Relaxed surfaces of TiSnNi2 (Fm-3m)

Miller indices refer to the conventional cell with roughly a = 6.1 Å. A slab's termination, or an adsorbate's site, needn't be the most stable one. Unless it was free, the lattice is the bulk crystal's, which may come from another functional.

A (110) slab with CO added as an adsorbate (CNi16OSn8Ti8), relaxed in RPBE with the first 16 atoms held:
34
Lattice="4.3678 6.177 0 -4.3678 6.177 0 0 0 21.2517" pbc="T T F"
Sn 0 3.089 5.779
Sn 0 9.266 5.779
Ti 0 0 6.154
Ti 0 6.177 6.154
Ni -2.184 4.698 6.294
Ni 2.184 4.698 6.294
Ni -2.184 7.656 6.294
Ni 2.184 7.656 6.294
Ni 0 1.607 8.083
Ni 0 4.57 8.083
Ni 0 7.784 8.083
Ni 0 10.747 8.083
Ti -2.184 3.089 8.243
Ti 2.184 3.089 8.243
Sn -2.184 6.177 8.428
Sn 2.184 6.177 8.428
Sn 0.019 3.089 10.333
Ti -0.002 6.226 10.438
Sn -0.012 9.265 10.37
Ti -0.002 12.305 10.438
Ni -2.161 4.595 10.602
Ni 2.207 7.76 10.602
Ni 2.15 4.613 10.662
Ni -2.218 7.74 10.662
Ni -0.06 1.37 12.434
Ni -0.061 4.809 12.435
Ni -0.073 7.743 12.466
Ni -0.073 10.787 12.466
Ti -2.016 3.089 12.703
Ti 2.057 3.088 12.821
Sn -2.244 6.131 12.849
Sn 2.125 6.223 12.848
C -0.106 3.089 13.571
O 0.88 3.09 14.432

A (110) slab with CO added as an adsorbate (CNi16OSn8Ti8), relaxed in RPBE with the first 16 atoms held:
34
Lattice="4.3678 6.177 0 -4.3678 6.177 0 0 0 21.2517" pbc="T T F"
Sn 0 3.089 5.779
Sn 0 9.266 5.779
Ti 0 0 6.154
Ti 0 6.177 6.154
Ni -2.184 4.698 6.294
Ni 2.184 4.698 6.294
Ni -2.184 7.656 6.294
Ni 2.184 7.656 6.294
Ni 0 1.607 8.083
Ni 0 4.57 8.083
Ni 0 7.784 8.083
Ni 0 10.747 8.083
Ti -2.184 3.089 8.243
Ti 2.184 3.089 8.243
Sn -2.184 6.177 8.428
Sn 2.184 6.177 8.428
Sn -0.002 3.088 10.309
Sn -0.001 9.265 10.314
Ti -0.002 6.178 10.513
Ti 4.366 6.175 10.513
Ni -2.206 4.702 10.692
Ni 2.202 4.701 10.692
Ni -2.166 7.652 10.692
Ni 2.162 7.65 10.692
Ni -0.006 1.628 12.451
Ni -0.006 4.547 12.451
Ti -2.116 3.088 12.617
Ti 2.104 3.088 12.619
Ni -0.006 7.941 12.591
Ni -0.006 10.588 12.591
Sn -2.189 6.176 12.971
Sn 2.179 6.176 12.971
C -0.004 9.266 14.001
O -0.004 9.263 15.196
